Relaxed surfaces of RuSn2Ba3O9 (P4/mmm)

Miller indices refer to the conventional cell with roughly a = 4.1 Å, c = 12.4 Å. A slab's termination, or an adsorbate's site, needn't be the most stable one. Unless it was free, the lattice is the bulk crystal's, which may come from another functional.

A (001) slab (3 Ba, 9 O, 1 Ru and 2 Sn atoms, net moment 2.2 μB), relaxed in r2SCAN with the first 5 atoms held:
15
Lattice="4.0793 0 0 0 4.0793 0 0 0 26.0922" pbc="T T F"
Sn 0 0 12.063
O 2.04 0 12.065
O 0 2.04 12.065
O 0 0 14.147
Ba 2.04 2.04 14.173
Sn 0 0 7.943
O 2.04 0 7.92
O 0 2.04 7.92
Ba 2.04 2.04 9.92
O 0 0 9.989
Ru 0 0 16.189
O 2.04 0 16.198
O 0 2.04 16.198
Ba 2.04 2.04 17.999
O 0 0 18.139

A (112) slab (12 Ba, 36 O, 4 Ru and 8 Sn atoms, net moment 8 μB), relaxed in r2SCAN:
60
Lattice="5.769 0 0 0 13.6532 0 0 0 26.2574" pbc="T T F"
O 3.288 11.32 8.17
Sn 5.762 3.794 8.273
Ba 0.007 10.326 8.253
O 1.066 12.856 8.333
O 4.32 8.248 8.927
O 1.464 8.272 8.916
Ba 2.892 6.093 9.025
O 0.006 5.619 9.196
Ru 2.581 12.46 9.288
O 1.399 3.128 9.61
O 4.352 3.112 9.622
O 2.922 0.508 9.961
Sn 0.015 7.498 10.017
Ba 5.683 0.708 10.061
O 4.485 11.841 10.528
O 1.604 11.681 10.68
Sn 2.864 2.596 10.861
Ba 2.925 9.334 10.889
O 0.026 9.473 11.078
O 1.46 6.895 11.411
O 4.359 6.869 11.439
Ba 5.764 4.427 11.788
Ru 5.697 11.216 11.828
O 2.879 4.39 11.875
O 1.418 1.842 12.133
O 4.277 1.845 12.196
O 0.044 13.025 12.648
Sn 2.886 6.258 12.723
Ba 2.898 13.059 12.714
O 4.33 10.659 13.062
O 1.445 10.553 13.196
Sn 0.001 1.301 13.534
Ba 0.014 8.153 13.543
O 2.929 8.187 13.609
O 1.393 5.714 14.062
O 4.303 5.717 14.124
O 5.764 3.169 14.383
Ru 2.812 9.996 14.429
Ba 2.879 3.132 14.469
O 1.475 0.69 14.818
O 4.344 0.664 14.846
O 2.911 11.74 15.179
Sn 5.748 4.963 15.397
Ba 0.04 11.878 15.368
O 4.489 9.531 15.578
O 1.6 9.371 15.73
Sn 2.899 0.061 16.24
Ba 2.798 6.851 16.197
O 0.038 7.051 16.297
O 1.468 4.447 16.636
O 4.284 4.431 16.648
Ru 5.466 8.752 16.969
O 2.89 1.94 17.061
Ba 0.008 1.466 17.232
O 4.349 12.941 17.342
O 1.435 12.964 17.33
O 3.95 8.356 17.925
Sn 2.878 3.765 17.984
Ba 2.892 10.886 18.004
O 0.403 9.892 18.088

A (102) slab (18 Ba, 54 O, 6 Ru and 12 Sn atoms, net moment 16.3 μB), relaxed in r2SCAN:
90
Lattice="8.1586 0 0 0 14.822 0 0 0 26.0171" pbc="T T F"
O 2.306 1.169 7.869
Ba 2.04 4.361 8.037
O 5.963 0.873 8.148
O 0.004 11.584 8.168
Sn 8.129 1.286 8.291
O 4.072 8.949 8.493
Sn 4.114 1.287 8.564
O 0.028 8.785 8.634
O 0.202 5.799 9.046
O 3.867 5.847 9.06
Ba 1.957 13.044 9.104
Ba 6.204 13.038 9.103
Ru 8.155 10.338 9.515
O 0.117 2.869 9.604
O 3.97 2.973 9.564
Ba 6.151 7.363 9.588
Ru 4.09 10.2 9.726
O 2.029 10.437 9.749
O 6.133 10.389 9.709
O 0.039 14.81 9.995
O 3.995 0.046 10.134
Ba 2.011 7.581 10.06
O 4.098 12.107 10.584
Sn 4.097 4.731 10.688
Sn 8.142 4.682 10.672
O 2.039 4.62 10.849
O 6.12 4.699 10.787
O 8.139 12.053 10.806
Ba 2.021 1.85 11.344
Ba 6.151 1.877 11.306
O 8.126 9.21 11.411
O 4.085 9.369 11.43
O 6.111 13.832 11.824
O 4.12 6.515 11.886
O 8.111 6.48 11.883
Sn 4.073 13.742 11.865
Sn 0.002 13.773 11.875
O 2.039 13.787 11.853
O 4.107 3.498 12.384
O 8.129 3.565 12.45
Ba 6.154 10.846 12.448
Ba 2 10.853 12.469
O 2.029 8.052 12.893
O 8.153 0.705 12.967
Ru 8.156 8.094 12.952
O 4.074 0.645 13.05
Ru 4.076 8.077 13.065
O 6.108 8.12 13.124
Ba 6.079 5.318 13.549
Ba 2.075 5.326 13.569
O 4.05 12.606 13.567
O 0.028 12.673 13.634
Sn 4.081 2.399 14.142
O 0.04 9.657 14.131
O 4.032 9.691 14.134
O 2.032 2.339 14.193
O 6.119 2.384 14.164
Sn 8.152 2.429 14.152
O 0.006 6.803 14.587
O 4.046 6.961 14.606
Ba 2.072 14.294 14.711
Ba 6.1 14.321 14.673
O 4.059 4.119 15.211
O 2.041 11.472 15.23
O 6.119 11.551 15.168
Sn 0.018 11.44 15.33
Sn 4.063 11.489 15.346
O 0.018 4.064 15.434
O 8.074 1.303 15.883
O 4.119 1.362 16.022
Ba 6.09 8.59 15.957
O 6.108 5.735 16.268
O 2.054 5.782 16.308
Ru 0.011 5.971 16.291
Ba 2.072 8.808 16.429
O 4.196 13.302 16.413
Ru 4.076 5.833 16.502
O 8.05 13.198 16.454
Ba 2.125 3.133 16.914
Ba 6.036 3.127 16.913
O 7.946 10.324 16.957
O 4.281 10.372 16.971
O 4.107 7.387 17.383
Sn 0.035 0.062 17.453
O 8.151 7.223 17.524
Sn 4.05 0.063 17.726
O 4.083 4.588 17.849
O 1.884 0.477 17.869
Ba 6.12 11.81 17.98
O 6.386 0.18 18.148

A (100) slab (9 Ba, 27 O, 3 Ru and 6 Sn atoms, net moment 8.4 μB), relaxed in r2SCAN with the first 15 atoms held:
45
Lattice="4.0793 0 0 0 12.3744 0 0 0 25.9983" pbc="T T F"
Ru 0 0 11.979
O 2.04 0 11.979
O 0 2.023 11.979
Sn 0 4.107 11.979
O 2.04 4.105 11.979
O 0 6.187 11.979
Sn 0 8.268 11.979
O 2.04 8.27 11.979
O 0 10.352 11.979
O 0 0 14.019
Ba 2.04 1.996 14.019
O 0 4.105 14.019
Ba 2.04 6.187 14.019
O 0 8.27 14.019
Ba 2.04 10.378 14.019
Ru 0 0 7.838
O 2.04 4.073 7.829
O 2.04 8.301 7.829
O 2.04 0 7.889
O 0 1.972 7.912
Sn 0 4.1 7.885
O 0 6.187 7.904
Sn 0 8.274 7.885
O 0 10.402 7.912
Ba 2.04 1.982 9.844
Ba 2.04 6.187 9.841
Ba 2.04 10.392 9.844
O 0 4.09 9.921
O 0 8.284 9.921
O 0 0 10.075
Ru 0 0 16.085
O 2.04 0 16.1
O 0 2.015 16.077
Sn 0 4.113 16.087
O 2.04 4.109 16.078
O 0 6.187 16.098
Sn 0 8.262 16.087
O 2.04 8.266 16.078
O 0 10.359 16.077
Ba 2.04 2.032 17.947
Ba 2.04 10.343 17.947
O 0 0 18.029
Ba 2.04 6.187 18.02
O 0 4.094 18.126
O 0 8.28 18.126

A (113) slab (15 Ba, 45 O, 5 Ru and 10 Sn atoms, net moment 12 μB), relaxed in r2SCAN with the first 30 atoms held:
75
Lattice="5.769 0 0 2.8845 15.1 0 0 0 28.7889" pbc="T T F"
O 2.885 0.111 12.605
Ba 5.769 0.111 12.605
O 1.442 2.644 12.616
O 4.327 2.644 12.616
Ba 2.885 5.199 12.643
O 5.769 5.177 12.628
O 4.327 7.661 12.605
O 7.211 7.661 12.605
O 2.885 10.145 12.582
Ba 5.769 10.124 12.567
O 4.327 12.678 12.593
O 7.211 12.678 12.593
Sn 2.885 1.816 13.797
Ru 5.769 6.835 13.787
Sn 2.885 11.853 13.776
Ba 2.885 8.471 14.931
O 5.769 8.492 14.946
O 1.442 0.991 14.98
O 4.327 0.991 14.98
O 2.885 3.524 14.992
Ba 5.769 3.546 15.007
O 1.442 6.008 14.969
O 4.327 6.008 14.969
O 4.327 11.025 14.957
O 7.211 11.025 14.957
O 2.885 13.558 14.969
Ba 5.769 13.558 14.969
Sn 5.769 10.2 16.14
Sn 5.769 0.163 16.161
Ru 2.885 5.182 16.151
O 5.769 9.314 7.742
Sn 5.769 0.07 9.013
Ru 5.769 9.852 9.335
Ba 2.885 2.278 10.13
Ba 5.769 6.399 10.062
O 5.769 11.593 10.146
O 4.185 9.468 10.243
O 7.353 9.468 10.243
O 4.28 14.203 10.192
O 7.258 14.203 10.192
O 5.769 1.663 10.265
O 2.885 7.01 10.324
Ba 2.885 11.852 10.282
O 1.442 4.34 10.36
O 4.327 4.34 10.36
Sn 5.769 3.417 11.35
Ru 2.885 8.422 11.414
Sn 5.769 13.581 11.362
O 1.51 4.395 17.248
O 4.259 4.395 17.248
O 2.885 6.783 17.181
O 5.769 1.846 17.293
Ba 2.885 1.968 17.327
O 4.31 9.405 17.311
O 7.228 9.405 17.311
Ba 2.885 11.834 17.342
O 5.769 11.87 17.35
Ba 5.769 6.795 17.463
O 4.352 14.499 17.485
O 7.186 14.499 17.485
Sn 5.769 13.439 18.541
Ru 5.769 3.465 18.632
Sn 2.885 8.565 18.576
O 1.39 2.643 19.509
O 4.379 2.643 19.509
O 5.769 5.015 19.56
O 4.315 7.65 19.562
O 7.223 7.65 19.562
Ba 5.769 0.365 19.657
Ba 2.885 5.312 19.716
O 2.885 10.398 19.661
Ba 5.769 9.63 19.9
O 4.316 13.08 19.869
O 7.222 13.08 19.869
Sn 2.885 12.002 20.928
